Relaxed structures from a DFT study of Si on B's site beside a vacancy of N in free-standing monolayer h-BN

They can include metastable forms and reference structures, such as a clean host or a free molecule. Learned potentials proposed many of the starting structures, and made any amorphous part.

A slab (B80N80Si, charge +1, net moment 1 μB), relaxed in HSE06:
161
Lattice="22.4557 0 0 -11.2278 19.4472 0 0 0 16" pbc="T T F"
B 1.365 2.145 7.678
N 2.564 1.432 7.811
N 1.24 3.546 7.785
N 3.762 3.599 7.828
B 2.51 4.305 7.824
N 5.031 1.442 7.929
B 3.812 2.172 7.857
N 6.254 3.607 7.937
B 5.014 4.329 7.885
N 2.495 5.735 7.88
N 4.998 5.762 7.898
B 1.247 6.456 7.941
B 3.748 6.473 7.898
B 6.248 6.489 7.943
N 3.743 7.909 7.927
B 4.992 8.64 7.944
N 8.729 16.594 7.945
B 9.97 17.32 7.931
N 9.914 18.787 7.883
B 5.041 0.001 7.976
B 7.512 0.001 8.035
Si 0 0.42 7.992
N 7.507 1.443 8.016
B 6.275 2.169 7.959
N 8.741 3.609 8.044
B 0.001 4.279 8.004
B 7.501 4.332 7.987
N 0 5.712 8.009
N 7.492 5.77 7.981
B 8.739 6.494 8.023
N 1.246 7.893 7.966
N 6.242 7.926 7.952
N 8.736 7.934 8.015
B 0 8.621 8.02
B 2.494 8.626 7.952
B 7.489 8.652 7.982
B 9.982 8.657 8.041
N 0 10.06 8.027
N 2.494 10.065 7.976
N 4.991 10.079 7.959
N 7.488 10.092 7.98
N 9.982 10.099 8.027
B 1.247 10.787 8.008
B 3.741 10.794 7.973
B 6.238 10.806 7.97
B 8.735 10.817 7.998
B 11.228 10.82 8.044
N 1.247 12.228 8.026
N 3.741 12.234 7.992
N 6.239 12.248 7.975
N 8.735 12.261 7.987
N 11.228 12.266 8.029
B 2.492 12.952 8.019
B 4.987 12.959 7.988
B 7.485 12.973 7.977
B 9.981 12.984 7.999
B 12.474 12.984 8.047
N 2.492 14.394 8.043
N 4.985 14.401 8.003
N 7.485 14.418 7.972
N 9.983 14.435 7.983
N 12.472 14.435 8.043
B 3.735 15.117 8.036
B 6.228 15.122 7.99
B 8.73 15.142 7.965
B 11.227 15.156 8.008
N 6.223 16.565 8.004
N 11.227 16.62 7.999
B -4.971 17.281 8.049
B 7.459 17.283 7.984
N -7.433 18.725 8
N -4.961 18.724 8.018
N 7.433 18.726 8.037
B -8.644 19.442 7.97
B 8.644 19.442 8.04
B 9.988 0 8.099
B 12.467 0 8.133
B 14.944 0.001 8.129
B 17.415 0.001 8.101
N 9.986 1.443 8.099
N 12.468 1.442 8.146
B 8.749 2.168 8.054
B 11.227 2.168 8.127
N 11.227 3.609 8.125
B 9.985 4.333 8.082
B 12.469 4.333 8.146
N 9.982 5.773 8.071
N 12.472 5.773 8.136
B -1.246 6.456 8.086
B 11.227 6.496 8.098
B 13.716 6.494 8.146
N -3.742 7.908 8.127
N -1.245 7.892 8.069
N 11.227 7.936 8.081
N 13.72 7.934 8.125
N 16.214 7.926 8.142
B -2.494 8.626 8.093
B 17.464 8.639 8.125
B 12.473 8.657 8.095
B 14.966 8.652 8.124
N -4.991 10.078 8.102
N -2.494 10.065 8.078
N 12.474 10.099 8.075
N 14.968 10.092 8.101
B -6.238 10.805 8.095
B -3.741 10.793 8.086
B -1.247 10.787 8.056
B 13.721 10.817 8.082
N -6.239 12.247 8.081
N -3.741 12.234 8.078
N -1.247 12.227 8.06
N 13.72 12.261 8.068
B 0 12.95 8.052
B -7.485 12.972 8.073
B -4.987 12.958 8.078
B -2.492 12.952 8.072
N -7.486 14.418 8.068
N -4.986 14.4 8.073
N -2.492 14.394 8.076
N 0 14.392 8.069
B -8.731 15.142 8.061
B -6.229 15.121 8.07
B -3.735 15.116 8.073
B -1.245 15.114 8.079
B 1.245 15.114 8.07
N -8.73 16.594 8.07
N -6.224 16.564 8.062
N -3.733 16.559 8.067
N -1.244 16.557 8.091
N 1.244 16.557 8.095
N 3.732 16.559 8.065
B -9.972 17.319 8.068
B -7.46 17.282 8.053
B -2.485 17.28 8.078
B 0 17.28 8.103
B 2.485 17.28 8.097
B 4.971 17.281 8.055
N -2.482 18.723 8.074
N 0 18.722 8.119
N 2.481 18.723 8.125
N 4.961 18.724 8.098
N -9.915 18.787 8.106
N 14.948 1.442 8.157
N 17.426 1.442 8.152
N 19.894 1.431 8.2
B 13.706 2.168 8.16
B 16.181 2.169 8.169
B 18.646 2.172 8.191
N -1.237 3.545 8.223
N 13.714 3.608 8.168
N 16.202 3.607 8.192
N 18.697 3.599 8.225
B 14.955 4.332 8.18
B 17.443 4.329 8.204
B 19.948 4.304 8.206
N -2.493 5.734 8.155
N 14.963 5.77 8.172
N 17.459 5.762 8.186
B 16.208 6.489 8.168
B 18.709 6.472 8.158
B 21.096 2.143 8.322

A slab (B80N80Si), relaxed in HSE06:
161
Lattice="22.4557 0 0 -11.2278 19.4472 0 0 0 16" pbc="T T F"
B 1.323 2.061 7.515
N 1.231 3.508 7.665
N 3.759 3.588 7.722
B 2.485 4.269 7.71
N 2.575 1.423 7.77
B 3.801 2.158 7.812
N 6.253 3.604 7.845
B 5.003 4.318 7.773
N 2.488 5.715 7.769
N 4.995 5.755 7.764
N 7.491 5.77 7.842
B 3.736 6.455 7.768
B 6.241 6.484 7.799
N 3.738 7.899 7.785
N 6.24 7.925 7.797
B 2.487 8.612 7.826
B 4.986 8.633 7.788
B 7.487 8.654 7.831
N 2.491 10.058 7.836
N 4.989 10.076 7.792
N 7.489 10.096 7.828
B 3.737 10.788 7.811
B 6.237 10.808 7.805
N 3.74 12.232 7.816
N 6.24 12.251 7.803
B 4.986 12.961 7.806
B 7.487 12.984 7.827
N 4.985 14.402 7.812
N 7.489 14.428 7.819
B 3.735 15.117 7.848
B 6.231 15.131 7.812
B 8.736 15.167 7.848
N 6.224 16.57 7.826
N 8.736 16.613 7.82
B 7.467 17.298 7.835
B 9.981 17.372 7.843
N 9.927 18.822 7.753
N 5.034 1.44 7.936
B 6.27 2.165 7.917
N 8.741 3.609 7.926
B 7.496 4.329 7.87
B 9.984 4.333 7.95
N 9.983 5.775 7.934
B 1.238 6.428 7.859
B 8.737 6.495 7.882
N 1.242 7.878 7.873
N 8.736 7.937 7.873
B 9.982 8.663 7.922
N 9.982 10.106 7.921
B 1.244 10.778 7.892
B 8.735 10.826 7.87
N 1.245 12.222 7.898
N 8.738 12.271 7.866
B 2.491 12.949 7.857
B 9.983 13.004 7.922
N 2.49 14.391 7.869
N 9.986 14.452 7.914
B 1.244 15.111 7.924
N 1.243 16.554 7.942
N 3.731 16.559 7.876
B 2.486 17.279 7.925
B 4.974 17.284 7.878
N 4.96 18.724 7.945
N 7.434 18.731 7.916
B 5.033 0.003 8.038
B 7.509 0 8.028
B 9.988 -0.001 8.006
B 12.468 -0.001 7.986
B 14.947 0 7.98
B 17.423 0.002 7.987
B 19.889 0.008 7.966
Si 0.001 0.543 8.007
N 7.509 1.441 7.973
N 9.988 1.442 7.989
N 12.468 1.442 8.004
N 14.947 1.441 8.034
B 8.748 2.167 7.962
B 11.228 2.167 7.994
B 13.708 2.167 8.033
N 11.228 3.61 7.99
B 0 4.223 7.984
B 12.471 4.333 8.024
N 0 5.684 7.974
N 12.473 5.775 8.026
B 11.228 6.499 7.978
N -1.242 7.878 8.046
N 11.228 7.941 7.974
B 0 8.605 7.956
B 12.474 8.663 8.026
N 0 10.051 7.952
N 12.473 10.106 8.032
B -1.245 10.778 8.014
B 11.228 10.832 7.981
N -1.246 12.222 8.014
N 11.228 12.278 7.989
B 0 12.944 7.959
N 0 14.387 7.967
B -1.245 15.111 8.023
B 11.228 15.192 8.006
N -1.243 16.554 8.024
N 11.228 16.648 8.011
B 0 17.277 7.986
N -2.48 18.721 8.035
N 0 18.72 7.993
N 2.481 18.721 7.961
B 2.567 0.007 8.058
N 17.421 1.44 8.084
B 16.186 2.165 8.089
N 13.714 3.609 8.057
N 16.203 3.604 8.145
B 14.96 4.329 8.107
N 14.964 5.77 8.117
B -1.238 6.429 8.078
B 13.719 6.495 8.071
B 16.215 6.485 8.149
N -3.738 7.9 8.138
N 13.72 7.937 8.071
N 16.216 7.925 8.136
B -4.986 8.633 8.137
B -2.488 8.613 8.089
B 14.969 8.654 8.107
N -4.989 10.076 8.129
N -2.491 10.058 8.072
N 14.968 10.096 8.111
B -6.237 10.808 8.131
B -3.738 10.788 8.106
B 13.721 10.826 8.084
N -3.74 12.231 8.11
N -6.239 12.251 8.146
N 13.718 12.271 8.104
B -2.491 12.948 8.069
B -7.487 12.984 8.144
B -4.986 12.96 8.141
B 12.472 13.004 8.063
N -2.491 14.391 8.074
N 12.469 14.452 8.091
B -3.735 15.117 8.118
N -3.731 16.558 8.11
B -4.973 17.284 8.129
B -2.486 17.279 8.058
N -7.433 18.731 8.115
N -4.959 18.724 8.073
N 19.881 1.426 8.245
B 18.655 2.16 8.196
B 17.453 4.319 8.204
N -2.487 5.717 8.18
N 17.461 5.757 8.191
B 18.72 6.456 8.173
N -7.489 14.428 8.173
N -4.985 14.402 8.156
B -6.231 15.13 8.179
B -8.736 15.167 8.16
N -8.736 16.613 8.203
N -6.223 16.569 8.186
B -7.466 17.297 8.188
B -9.981 17.372 8.181
N -1.23 3.512 8.315
N 18.697 3.591 8.266
B 19.971 4.272 8.262
N -9.927 18.822 8.271
B 21.135 2.067 8.485

A slab (B80N80Si, charge -1, net moment 1 μB), relaxed in r2SCAN+rVV10:
161
Lattice="22.4948 0 0 -11.2474 19.4811 0 0 0 16" pbc="T T F"
N 2.626 1.431 7.544
B 1.329 2.061 7.572
B 3.826 2.161 7.61
N 3.78 3.606 7.634
N 5.072 1.439 7.697
N 1.25 3.533 7.715
B 2.491 4.279 7.704
B 5.015 4.328 7.718
B 2.579 0.005 7.759
B 6.294 2.167 7.772
N 6.276 3.613 7.765
N 2.498 5.736 7.798
N 5.01 5.772 7.774
B 3.743 6.469 7.804
B 6.253 6.497 7.835
N -7.427 18.753 7.786
B -6.195 19.478 7.766
N 7.536 1.442 7.868
N 8.762 3.616 7.942
B 7.512 4.337 7.858
N 7.509 5.783 7.873
B 1.241 6.44 7.905
B 8.752 6.508 7.948
N 1.246 7.898 7.938
N 3.747 7.919 7.858
N 6.253 7.943 7.87
B 2.492 8.628 7.91
B 4.995 8.65 7.877
B 7.5 8.671 7.918
N 2.496 10.078 7.947
N 4.998 10.097 7.914
N 7.501 10.116 7.937
B 3.744 10.808 7.946
B 6.246 10.829 7.937
N -6.223 16.592 7.944
B -7.472 17.326 7.904
B -4.976 17.311 7.927
N -4.953 18.75 7.853
B -3.719 19.478 7.899
Si -0.001 0.659 7.972
N 10.008 1.444 8.043
B 8.768 2.17 7.95
B 0.001 4.227 7.995
B 10.002 4.341 8.026
N 0 5.705 8.001
N 10.001 5.787 8.02
N 8.752 7.954 7.954
B 0 8.62 8.015
B 9.999 8.681 8.008
N 0 10.071 8.023
N 9.999 10.126 8.003
B 1.247 10.797 7.996
B 8.749 10.849 7.972
B 11.247 10.857 8.037
N 1.247 12.243 8.022
N 3.744 12.253 7.987
N 6.247 12.273 7.97
N 8.75 12.294 7.982
N 11.247 12.302 8.024
B 2.495 12.97 8.024
B 4.993 12.984 8
B 7.497 13.01 7.989
B 9.999 13.034 8.002
B 12.495 13.034 8.039
N -4.989 14.424 8.035
N -7.496 14.451 8.023
N 7.495 14.452 8.023
N 9.999 14.478 8.003
N 12.495 14.478 8.02
B -3.74 15.142 8.027
B -8.747 15.2 8.004
B -6.238 15.157 8.004
B 8.746 15.2 8.024
B 11.247 15.231 8.006
N -8.738 16.638 7.965
N -3.731 16.583 7.988
N 11.247 16.676 7.997
B -2.487 17.307 8.011
B -9.989 17.421 7.988
B 9.987 17.421 8.005
N -2.478 18.751 7.987
N -9.926 18.851 7.975
N 9.923 18.85 7.998
B -1.241 19.479 8.049
B 11.246 2.171 8.12
N 11.246 3.617 8.115
B -1.24 6.439 8.11
B 11.247 6.512 8.085
N -1.246 7.897 8.086
N 11.247 7.957 8.069
B -2.492 8.627 8.128
B 12.496 8.681 8.108
N -4.998 10.096 8.144
N -2.496 10.077 8.102
N 12.495 10.126 8.083
N 14.994 10.116 8.137
B -6.247 10.829 8.125
B -3.744 10.807 8.112
B -1.247 10.796 8.063
B 13.745 10.849 8.098
N -1.248 12.243 8.061
N -6.248 12.272 8.088
N -3.745 12.252 8.085
N 13.744 12.294 8.068
B -7.498 13.01 8.062
B -4.994 12.983 8.072
B -2.495 12.97 8.068
B 0 12.966 8.05
N -2.493 14.414 8.053
N 0 14.411 8.067
N 2.492 14.414 8.067
N 4.988 14.424 8.051
B -1.246 15.136 8.061
B 1.245 15.136 8.086
B 3.739 15.142 8.09
B 6.237 15.157 8.066
N -1.244 16.58 8.06
N 1.242 16.58 8.122
N 6.223 16.592 8.133
N 8.737 16.638 8.053
B -0.001 17.306 8.1
B 7.472 17.326 8.141
N -0.001 18.751 8.114
B 19.919 0.004 8.243
N 12.484 1.443 8.196
B 12.491 4.341 8.183
N -2.496 5.735 8.228
N 12.492 5.787 8.164
B 13.742 6.508 8.204
B 18.753 6.468 8.246
N -3.747 7.918 8.19
N 16.243 7.942 8.216
N 13.743 7.954 8.169
B -4.994 8.65 8.186
B 14.995 8.671 8.176
N 3.73 16.582 8.154
B 2.486 17.307 8.166
B 4.976 17.31 8.191
N 2.477 18.75 8.216
B 1.239 19.478 8.178
N 14.958 1.442 8.316
B 13.725 2.17 8.262
N -1.246 3.532 8.274
N 13.731 3.616 8.262
B 14.983 4.338 8.305
B 20.007 4.278 8.316
N 14.986 5.783 8.272
N 17.488 5.772 8.308
B 16.243 6.497 8.269
N 4.955 18.749 8.278
N 7.429 18.753 8.255
B 3.719 19.477 8.276
B 6.198 19.477 8.322
N 17.427 1.439 8.396
B 21.171 2.059 8.401
B 16.204 2.166 8.367
B 18.675 2.16 8.438
N 16.221 3.614 8.37
N 18.72 3.605 8.417
B 17.484 4.328 8.371
N 19.876 1.43 8.456

A slab (B80N80Si, charge -1, net moment 1 μB), relaxed in HSE06:
161
Lattice="22.4557 0 0 -11.2278 19.4472 0 0 0 16" pbc="T T F"
N 2.62 1.432 7.525
N 5.064 1.438 7.62
B 1.33 2.059 7.589
B 3.819 2.16 7.57
N 3.772 3.602 7.613
B 2.572 0.006 7.725
B 6.284 2.164 7.683
N 1.248 3.528 7.728
N 6.265 3.609 7.697
B 2.487 4.273 7.707
B 5.005 4.322 7.684
N -7.415 18.721 7.719
N -4.944 18.717 7.738
B -6.185 19.445 7.678
N 7.525 1.44 7.751
B 8.755 2.166 7.829
N 8.749 3.61 7.835
B 7.5 4.331 7.781
N 2.494 5.726 7.81
N 5.001 5.763 7.762
N 7.496 5.774 7.82
B 3.737 6.458 7.814
B 6.242 6.487 7.816
N -6.211 16.562 7.841
B -7.458 17.296 7.827
B -4.966 17.28 7.81
B -3.711 19.444 7.775
N 9.993 1.441 7.911
B 9.986 4.334 7.916
N 9.985 5.777 7.927
B 1.24 6.428 7.918
B 8.738 6.497 7.886
N 3.742 7.905 7.883
N 6.242 7.929 7.873
N 8.737 7.94 7.916
B 2.489 8.613 7.935
B 4.987 8.635 7.9
B 7.487 8.657 7.912
N 4.99 10.078 7.949
N 7.489 10.099 7.95
N -7.482 14.426 7.935
N -4.979 14.398 7.921
B -6.226 15.13 7.9
B -3.732 15.115 7.912
B -8.73 15.173 7.943
N -8.722 16.609 7.911
N -3.722 16.553 7.863
B -2.481 17.276 7.887
N -2.472 18.718 7.855
B -1.237 19.444 7.921
Si 0 0.665 8.001
B 11.228 2.167 7.993
N 11.228 3.611 7.99
B 0.001 4.22 8.003
N 0.001 5.694 8.006
N 12.472 5.777 8.049
B 11.229 6.501 7.988
N 1.245 7.883 7.954
N 11.229 7.944 7.988
B 0.001 8.605 8.01
B 9.982 8.667 7.959
B 12.475 8.667 8.019
N -4.989 10.078 8.045
N -2.492 10.06 8.04
N 0.001 10.053 8.011
N 2.493 10.06 7.973
N 9.983 10.109 7.973
N 12.475 10.109 8.008
N 14.969 10.098 8.033
B -6.235 10.81 8.021
B -3.737 10.788 8.025
B -1.244 10.777 8.02
B 1.246 10.777 8
B 3.738 10.788 7.979
B 6.236 10.81 7.968
B 8.735 10.831 7.972
B 11.229 10.838 7.992
B 13.723 10.831 8.011
N -3.738 12.231 7.988
N -1.245 12.222 8.004
N 1.246 12.222 8.017
N 3.739 12.23 8.017
N -6.236 12.251 7.983
N 6.238 12.251 8.008
N 8.736 12.273 7.996
N 11.229 12.281 7.994
N 13.721 12.273 7.991
B -2.49 12.947 7.982
B 0.001 12.943 8.011
B 2.491 12.947 8.032
B -7.484 12.987 7.97
B -4.984 12.96 7.964
B 4.985 12.96 8.034
B 7.485 12.988 8.019
B 9.983 13.012 8
B 12.475 13.012 7.989
N -2.487 14.388 7.953
N 0 14.385 8.01
N 9.983 14.454 8.01
N 12.474 14.454 7.98
B -1.243 15.11 7.972
B 1.244 15.11 8.044
B 8.732 15.173 8.049
B 11.229 15.205 7.995
N -1.24 16.551 7.953
N 11.228 16.647 7.995
B 0 17.276 8.005
B -9.97 17.391 7.965
B 9.971 17.391 8.028
N 0 18.718 8.001
N -9.908 18.818 7.961
N 9.909 18.818 8.034
N 12.463 1.441 8.079
N 13.708 3.61 8.147
B 12.471 4.334 8.062
B -1.238 6.428 8.094
B 13.719 6.497 8.091
N -3.741 7.905 8.12
N -1.244 7.883 8.062
N 13.72 7.94 8.061
N 16.215 7.929 8.112
B -4.986 8.635 8.094
B -2.488 8.613 8.077
B 14.97 8.656 8.07
N 2.488 14.388 8.06
N 4.981 14.398 8.077
N 7.483 14.426 8.056
B 3.733 15.115 8.093
B 6.227 15.13 8.094
N 1.241 16.551 8.059
N 3.724 16.553 8.14
N 8.723 16.609 8.082
B 2.482 17.276 8.118
N 2.473 18.718 8.145
B 1.237 19.445 8.077
N 14.931 1.44 8.238
B 13.702 2.166 8.157
B 14.957 4.331 8.202
N -2.493 5.726 8.196
N 14.961 5.774 8.161
N 17.456 5.763 8.23
B 16.214 6.487 8.17
B 18.719 6.458 8.186
N 6.213 16.562 8.153
B 4.968 17.28 8.186
B 7.46 17.296 8.165
B 3.712 19.444 8.219
B 19.885 0.005 8.27
B 16.173 2.164 8.305
N -1.248 3.528 8.276
N 16.191 3.609 8.29
B 17.451 4.322 8.307
B 19.969 4.274 8.296
N 4.945 18.718 8.256
N 7.416 18.721 8.273
B 6.186 19.444 8.314
N 17.393 1.438 8.371
B 21.125 2.06 8.412
B 18.637 2.16 8.426
N 18.684 3.602 8.384
N 19.836 1.432 8.475

A slab (B80N80Si, charge -2), relaxed in r2SCAN+rVV10:
161
Lattice="22.4948 0 0 -11.2474 19.4811 0 0 0 16" pbc="T T F"
Si 0.002 0.726 7.313
B 1.352 2.05 7.75
B 21.143 2.05 7.743
N -1.275 3.549 7.838
N 1.275 3.548 7.837
B 0 4.237 7.845
N -9.921 18.83 7.826
N 9.922 18.83 7.814
N 0 5.722 7.941
N 11.249 16.659 7.888
B -9.987 17.425 7.92
B 9.989 17.425 7.908
B 2.492 4.279 8.026
B 20.003 4.279 8.034
B -1.243 6.447 8.021
B 1.243 6.447 8.012
N 9.998 14.468 8.039
B 11.248 15.231 7.985
N 2.615 1.438 8.138
N 19.88 1.437 8.125
N -2.503 5.746 8.07
N 2.503 5.746 8.054
B 3.742 6.47 8.147
N -1.247 7.91 8.087
N 1.248 7.91 8.074
B 0 8.629 8.108
B 2.493 8.634 8.131
N 8.75 12.288 8.148
N 11.248 12.294 8.125
B 10 13.033 8.101
B 12.496 13.033 8.116
N 12.498 14.469 8.053
B -8.746 15.199 8.115
B 8.747 15.199 8.09
N -8.734 16.628 8.092
N 8.735 16.628 8.07
B -8.693 19.479 8.085
B 8.693 19.479 8.068
N 3.778 3.607 8.2
N 18.718 3.607 8.207
N 5.008 5.773 8.245
B 18.754 6.47 8.173
N -3.748 7.924 8.185
N 3.749 7.924 8.151
B -2.492 8.633 8.157
B -4.993 8.65 8.238
B 4.994 8.65 8.198
N -4.997 10.098 8.244
N -2.496 10.085 8.213
N 0 10.081 8.185
N 2.497 10.085 8.185
N 4.998 10.098 8.2
N 7.501 10.113 8.217
N 10 10.121 8.23
N 12.496 10.121 8.246
B -1.247 10.803 8.238
B 1.247 10.803 8.223
B 3.744 10.811 8.216
B 6.247 10.829 8.207
B 8.75 10.847 8.197
B 13.747 10.848 8.225
B 11.248 10.854 8.2
N 6.247 12.271 8.211
N 13.746 12.289 8.177
B -7.497 13.01 8.212
B 7.498 13.009 8.175
N -7.493 14.447 8.21
N 7.493 14.446 8.175
B -7.482 17.326 8.239
B 7.482 17.325 8.213
B 3.8 2.156 8.277
B 18.696 2.156 8.272
B 5.003 4.323 8.298
B 17.493 4.323 8.315
N 17.488 5.773 8.273
B 6.248 6.494 8.3
B 16.249 6.494 8.332
N 6.252 7.942 8.251
N 16.244 7.942 8.29
N 8.751 7.95 8.33
B 7.498 8.669 8.265
B 9.999 8.678 8.31
B 12.497 8.679 8.324
B 14.998 8.669 8.301
N 14.995 10.113 8.256
B -6.246 10.829 8.25
B -3.743 10.811 8.253
N -1.247 12.249 8.325
N 1.248 12.249 8.31
N -6.246 12.271 8.254
N -3.744 12.255 8.309
N 3.744 12.255 8.271
B -4.994 12.985 8.308
B 2.496 12.974 8.335
B 4.994 12.985 8.266
N 4.989 14.423 8.322
B -6.241 15.157 8.308
B 6.242 15.157 8.272
N 6.227 16.589 8.322
N -7.44 18.752 8.283
N 7.44 18.751 8.261
N 5.053 1.44 8.442
N 17.443 1.439 8.435
N 6.265 3.613 8.448
N 7.504 5.782 8.404
N 14.992 5.782 8.431
B 8.748 6.505 8.411
B 13.748 6.505 8.433
N 11.248 7.954 8.368
N 13.745 7.951 8.356
B -2.495 12.973 8.362
B 0.001 12.97 8.368
N -4.989 14.423 8.361
N -2.493 14.415 8.45
N 2.494 14.415 8.425
B -3.744 15.142 8.448
B 3.744 15.142 8.417
N -6.227 16.589 8.354
B 4.989 17.31 8.45
B -6.221 19.477 8.428
B 6.222 19.476 8.411
B 6.272 2.164 8.505
B 16.224 2.163 8.508
N 16.231 3.613 8.462
B 7.501 4.334 8.482
B 14.995 4.334 8.5
N 10 5.786 8.492
N 12.496 5.786 8.503
B 11.248 6.509 8.457
N 0.001 14.412 8.468
B -1.247 15.137 8.509
B 1.248 15.137 8.497
N -3.736 16.581 8.526
N 3.736 16.581 8.499
B -4.989 17.31 8.476
N -4.969 18.749 8.533
N 4.969 18.749 8.514
N 7.523 1.442 8.607
N 14.973 1.441 8.606
B 8.757 2.168 8.631
B 13.739 2.167 8.636
N 8.756 3.616 8.581
N 11.248 3.616 8.629
N 13.74 3.615 8.593
B 9.999 4.339 8.572
B 12.497 4.339 8.58
N -1.245 16.579 8.598
N 1.246 16.578 8.588
B -2.494 17.305 8.599
B 0.001 17.304 8.631
B 2.495 17.305 8.583
N 2.487 18.748 8.643
B -3.736 19.476 8.607
B 3.737 19.475 8.596
N 10.005 1.442 8.687
N 12.491 1.442 8.687
B 11.248 2.169 8.674
N -2.486 18.749 8.653
N 0.001 18.749 8.687
B -1.245 19.476 8.683
B 1.246 19.476 8.68

A slab (B80N80Si, charge -2), relaxed in HSE06:
161
Lattice="22.4557 0 0 -11.2278 19.4472 0 0 0 16" pbc="T T F"
N 9.989 1.44 7.382
N 12.467 1.44 7.362
N 14.944 1.439 7.403
B 8.744 2.164 7.433
B 11.228 2.165 7.387
B 13.712 2.164 7.398
N 11.228 3.61 7.431
N 13.714 3.609 7.445
N -1.243 16.55 7.447
N 1.243 16.55 7.43
B 0 17.275 7.409
B 2.489 17.276 7.423
N -2.48 18.717 7.413
N 0 18.717 7.365
N 2.481 18.716 7.375
B -1.243 19.443 7.381
B 1.243 19.443 7.361
B 3.728 19.442 7.404
N 7.513 1.439 7.457
N 17.41 1.438 7.53
B 6.265 2.16 7.545
B 16.193 2.161 7.483
N 8.742 3.609 7.476
N 16.201 3.608 7.537
B 9.982 4.332 7.483
B 12.474 4.332 7.469
B 14.967 4.328 7.521
N 12.473 5.776 7.541
N 0 14.387 7.541
B -1.245 15.111 7.519
B 1.245 15.111 7.506
N -3.728 16.553 7.526
N 3.729 16.552 7.481
B -2.489 17.276 7.457
B 4.979 17.28 7.519
N -4.957 18.717 7.526
N 4.959 18.716 7.46
B -3.727 19.442 7.458
B 6.209 19.443 7.549
N 5.049 1.437 7.605
N 6.256 3.607 7.59
B 7.49 4.327 7.559
N 7.492 5.772 7.621
N 9.983 5.776 7.552
N 14.964 5.772 7.592
B 8.733 6.495 7.616
B 11.228 6.498 7.582
B 13.723 6.495 7.599
B 0 12.947 7.626
B 2.491 12.951 7.636
N -2.489 14.39 7.579
N 2.489 14.389 7.556
N 4.981 14.398 7.633
B -3.737 15.116 7.59
B 3.737 15.116 7.555
N 6.216 16.56 7.63
B -4.978 17.28 7.575
B -6.207 19.443 7.623
B 18.66 2.153 7.684
B 4.995 4.317 7.719
B 17.462 4.317 7.669
N 17.457 5.764 7.719
B 6.237 6.484 7.704
B 16.219 6.484 7.676
N 6.241 7.929 7.736
N 8.736 7.938 7.68
N 11.228 7.941 7.659
N 13.72 7.938 7.67
N 16.215 7.929 7.72
B 7.485 8.655 7.725
B 9.981 8.664 7.7
B 12.475 8.664 7.697
B 14.971 8.655 7.716
B -3.737 10.792 7.749
B -1.245 10.784 7.748
B 1.245 10.784 7.746
B 3.737 10.792 7.743
N -3.738 12.234 7.704
N -1.245 12.227 7.673
N 1.245 12.227 7.666
N 3.738 12.234 7.687
N 6.236 12.25 7.742
B -4.985 12.962 7.712
B -2.491 12.951 7.652
B 4.986 12.962 7.688
N -4.98 14.398 7.669
B -6.23 15.13 7.721
B 6.231 15.13 7.679
N -6.215 16.56 7.685
B 7.468 17.295 7.734
N 7.427 18.719 7.685
N 19.843 1.435 7.816
B 3.799 2.153 7.755
N 3.773 3.602 7.813
N 18.685 3.602 7.756
N 4.999 5.764 7.755
B 3.735 6.459 7.835
B 18.721 6.459 7.809
N -3.742 7.911 7.804
N 3.742 7.911 7.818
B -4.985 8.636 7.764
B -2.488 8.618 7.826
B 2.488 8.618 7.832
B 4.985 8.636 7.773
N -4.989 10.081 7.762
N -2.492 10.067 7.777
N 0 10.063 7.787
N 2.492 10.067 7.776
N 4.989 10.081 7.76
N 7.487 10.097 7.756
N 9.982 10.105 7.764
N 12.474 10.105 7.764
N 14.968 10.097 7.758
B -6.235 10.811 7.762
B 6.235 10.811 7.754
B 8.734 10.83 7.78
B 11.228 10.837 7.797
B 13.722 10.83 7.785
N -6.236 12.25 7.761
N 8.734 12.268 7.816
N 13.721 12.268 7.828
B -7.485 12.987 7.8
B 7.485 12.987 7.779
N -7.481 14.422 7.806
N 7.48 14.422 7.773
B -7.467 17.295 7.791
N -7.424 18.719 7.757
B 2.552 -0.002 7.939
B 19.905 -0.002 7.875
N 2.617 1.435 7.89
B 19.968 4.272 7.927
N -2.498 5.737 7.898
N 2.498 5.737 7.925
B -1.241 6.436 7.946
N -1.245 7.896 7.884
N 1.245 7.896 7.89
B 0 8.613 7.86
N 11.228 12.274 7.86
B 9.982 13.011 7.868
B 12.474 13.011 7.877
N 9.98 14.445 7.921
N 12.475 14.445 7.935
B -8.732 15.173 7.89
B 8.731 15.173 7.86
N -8.719 16.599 7.918
N 8.719 16.599 7.877
B 2.487 4.273 7.965
N -0.001 5.712 8.025
B 1.24 6.436 7.957
B 11.227 15.206 7.987
B 9.969 17.395 8.045
N -1.274 3.542 8.115
N 1.272 3.543 8.144
B -0.001 4.229 8.12
N 11.226 16.631 8.081
B -9.971 17.395 8.071
N 9.903 18.798 8.135
B 1.349 2.049 8.239
B 21.102 2.047 8.198
N -9.907 18.798 8.172
Si -0.008 0.725 8.639
